Relaxed structures from a DFT study of a free-standing (111) film of 5 cation layers cut from polar orthorhombic (Pca21) HfO2; polar axis c, in-plane lattice relaxed, with areas as cut, with 1 × (OH⁻ added on the positive face and H⁺ added on the negative face) per 45 Å² cell

They can include metastable forms, forms that only their symmetry keeps from distorting, and reference structures, such as a clean host or a free molecule. Many lattices were held, and may come from another functional. Learned potentials proposed many of the starting structures, and made any amorphous part.

A film (2 H, 20 Hf and 41 O atoms), relaxed in r2SCAN+rVV10:
63
Lattice="7.1084 0 0 3.5377 6.319 0 0 0 29.8" pbc="T T F"
H 5.634 5.317 7.006
O 5.633 4.57 7.615
O 0.717 0.361 8.084
O 8.66 5.688 8.096
O 3.616 2.558 8.268
Hf 3.571 4.876 8.75
Hf 5.207 1.296 9.013
Hf 1.808 1.74 9.024
O 6.843 2.592 9.018
Hf 7.123 4.638 9.125
O 3.321 0.331 9.642
O 9.034 3.74 9.797
O 5.007 4.664 10.105
O 6.304 0.028 10.261
O 4.602 2.057 10.927
O 1.561 1.43 11.028
O 7.193 4.631 11.307
Hf 3.444 0.478 11.779
Hf 5.314 3.705 11.894
Hf 8.761 3.371 11.959
Hf 7.113 0.244 12.078
O 3.32 4.477 12.212
O 6.905 2.305 12.577
O 5.433 5.753 12.766
O 5.112 0.206 12.887
O 2.822 2.011 13.123
O 8.122 4.061 13.897
O 5.115 3.421 13.981
O 7.19 0.312 14.306
Hf 6.972 2.47 14.707
Hf 8.865 5.712 14.823
Hf 5.191 5.348 14.898
Hf 3.544 2.256 15.009
O 3.338 0.155 15.058
O 3.323 4.304 15.52
O 5.402 1.441 15.69
O 1.553 2.181 15.804
O 6.376 4.023 16.066
O 4.589 6.027 16.847
O 8.672 5.448 16.928
O 3.612 2.314 17.234
Hf 3.4 4.477 17.632
Hf 1.761 1.371 17.757
Hf 5.172 1.054 17.885
Hf 7.092 4.281 17.928
O 6.881 2.151 17.978
O 6.856 6.295 18.473
O 8.934 3.447 18.605
O 5.106 4.124 18.712
O 9.953 6.02 19.026
O 1.56 1.161 19.84
O 4.535 1.728 19.801
O 7.168 4.352 20.174
Hf 5.265 3.475 20.63
Hf 3.397 0.121 20.673
Hf 8.651 2.989 20.683
Hf 10.476 6.313 20.921
O 3.255 4.054 20.983
O 6.798 2.139 21.39
O 5.227 5.451 21.447
O 8.631 6.122 21.67
O 2.644 1.656 22.027
H 3.141 1.945 22.794

A film (2 H, 20 Hf and 41 O atoms), relaxed in r2SCAN+rVV10:
63
Lattice="7.1084 0 0 3.5377 6.319 0 0 0 29.8" pbc="T T F"
H 5.648 5.273 7.001
O 5.644 4.532 7.616
O 0.728 0.325 8.084
O 8.666 5.655 8.098
O 3.621 2.523 8.269
Hf 3.578 4.844 8.751
Hf 5.212 1.263 9.017
Hf 1.814 1.706 9.027
O 6.85 2.556 9.023
Hf 7.129 4.604 9.129
O 3.327 0.297 9.648
O 9.04 3.706 9.799
O 5.014 4.627 10.105
O 9.851 6.313 10.262
O 4.609 2.023 10.931
O 1.567 1.397 11.031
O 7.198 4.597 11.312
Hf 3.449 0.444 11.784
Hf 5.318 3.672 11.897
Hf 8.766 3.338 11.962
Hf 7.118 0.212 12.081
O 3.326 4.444 12.214
O 6.91 2.272 12.581
O 5.437 5.721 12.769
O 5.118 0.172 12.89
O 2.828 1.979 13.127
O 8.128 4.028 13.902
O 5.12 3.389 13.985
O 7.195 0.279 14.31
Hf 6.977 2.438 14.712
Hf 8.87 5.68 14.828
Hf 5.195 5.316 14.903
Hf 3.548 2.224 15.014
O 3.343 0.122 15.061
O 3.328 4.272 15.526
O 5.407 1.409 15.695
O 1.558 2.148 15.809
O 6.381 3.991 16.071
O 8.677 5.418 16.933
O 4.594 5.995 16.853
O 3.616 2.282 17.24
Hf 3.404 4.445 17.638
Hf 1.765 1.339 17.763
Hf 5.176 1.023 17.89
Hf 7.096 4.25 17.934
O 6.885 2.119 17.984
O 6.86 6.263 18.48
O 8.938 3.416 18.612
O 5.11 4.091 18.718
O 9.957 5.988 19.032
O 1.565 1.131 19.847
O 4.541 1.696 19.808
O 7.171 4.32 20.18
Hf 5.269 3.443 20.636
Hf 3.402 0.09 20.68
Hf 8.655 2.957 20.69
Hf 10.479 6.282 20.927
O 3.26 4.022 20.989
O 6.802 2.107 21.399
O 5.231 5.42 21.451
O 8.635 6.088 21.677
O 2.648 1.623 22.034
H 3.148 1.916 22.799

A film (2 H, 20 Hf and 41 O atoms), relaxed in r2SCAN+rVV10:
63
Lattice="7.1084 0 0 3.5377 6.319 0 0 0 29.9" pbc="T T F"
H 8.617 3.725 6.979
O 8.054 3.285 7.623
O 0.95 0.104 8.192
O 8.719 5.784 8.252
O 3.619 2.605 8.425
Hf 1.721 1.749 9.015
Hf 3.435 4.926 9.028
Hf 5.081 1.349 9.214
Hf 7.264 4.532 9.289
O 6.764 2.481 9.406
O 3.329 0.258 9.768
O 9.034 3.735 10.042
O 5.138 4.498 10.033
O 9.862 6.313 10.417
O 1.559 1.399 11.121
O 4.524 2.034 11.12
O 7.214 4.614 11.461
Hf 3.412 0.434 11.894
Hf 5.338 3.688 11.977
Hf 8.779 3.313 12.116
Hf 7.118 0.246 12.233
O 3.356 4.447 12.278
O 6.894 2.288 12.706
O 5.416 5.713 12.875
O 5.106 0.177 13.017
O 2.777 1.961 13.28
O 8.125 4.029 14.04
O 5.106 3.387 14.088
O 7.189 0.285 14.436
Hf 6.961 2.446 14.841
Hf 8.852 5.689 14.948
Hf 5.18 5.306 15.023
Hf 3.536 2.225 15.14
O 3.326 0.118 15.187
O 3.317 4.272 15.644
O 5.394 1.41 15.819
O 1.541 2.155 15.942
O 6.357 3.987 16.195
O 4.579 5.992 16.972
O 8.661 5.413 17.055
O 3.602 2.28 17.363
Hf 3.389 4.443 17.758
Hf 1.75 1.336 17.883
Hf 5.162 1.02 18.013
O 6.87 2.118 18.107
Hf 7.083 4.247 18.057
O 6.846 6.261 18.6
O 8.925 3.413 18.734
O 5.095 4.09 18.838
O 9.944 5.986 19.152
O 4.525 1.693 19.929
O 1.549 1.127 19.968
O 7.156 4.317 20.299
Hf 3.386 0.087 20.799
Hf 8.639 2.954 20.811
Hf 5.254 3.44 20.756
Hf 10.465 6.279 21.048
O 3.244 4.019 21.109
O 6.786 2.105 21.519
O 5.216 5.416 21.572
O 8.619 6.084 21.795
O 2.634 1.621 22.154
H 3.132 1.91 22.921

A film (2 H, 20 Hf and 41 O atoms), relaxed in r2SCAN+rVV10 with the lattice free:
63
Lattice="6.9263 0.0113 0 3.457 6.3071 0 0 0 30" pbc="T T F"
H 5.486 5.303 6.997
O 5.443 4.604 7.657
O 8.449 5.58 8.094
O 0.504 0.398 8.188
O 3.538 2.528 8.255
Hf 3.474 4.778 8.771
Hf 5.159 1.217 9.01
Hf 1.764 1.723 9.069
O 6.666 2.618 9.075
Hf 6.943 4.626 9.192
O 3.247 0.331 9.645
O 8.846 3.699 9.864
O 4.878 4.675 10.164
O 9.483 6.302 10.385
O 4.466 2.085 10.961
O 1.514 1.395 11.073
O 7.042 4.63 11.358
Hf 3.393 0.475 11.811
Hf 8.554 3.339 12.033
Hf 5.184 3.696 11.966
Hf 6.932 0.247 12.165
O 3.243 4.473 12.314
O 6.735 2.305 12.647
O 5.34 5.734 12.848
O 4.975 0.238 13.014
O 2.746 1.985 13.214
O 7.913 4.071 13.979
O 4.99 3.407 14.065
O 7.033 0.331 14.388
Hf 6.808 2.468 14.797
Hf 8.652 5.707 14.94
Hf 5.078 5.322 14.992
Hf 3.456 2.254 15.114
O 3.25 0.172 15.195
O 3.248 4.299 15.627
O 5.294 1.439 15.815
O 1.513 2.2 15.949
O 6.209 4.008 16.197
O 4.475 6.039 16.96
O 8.453 5.446 17.051
O 3.546 2.332 17.357
Hf 3.333 4.474 17.755
Hf 1.721 1.379 17.907
Hf 5.048 1.047 18.025
O 6.704 2.182 18.147
Hf 6.911 4.291 18.072
O 6.689 6.303 18.624
O 8.734 3.455 18.767
O 4.974 4.16 18.899
O 9.695 6.013 19.19
O 1.507 1.162 20.006
O 4.424 1.757 19.953
O 7.013 4.38 20.337
Hf 3.325 0.143 20.844
Hf 5.137 3.491 20.821
Hf 8.445 2.999 20.857
Hf 6.772 0.029 21.093
O 3.169 4.096 21.188
O 6.628 2.185 21.607
O 5.121 5.468 21.662
O 8.424 6.171 21.904
O 2.605 1.679 22.203
H 3.079 1.913 23.003
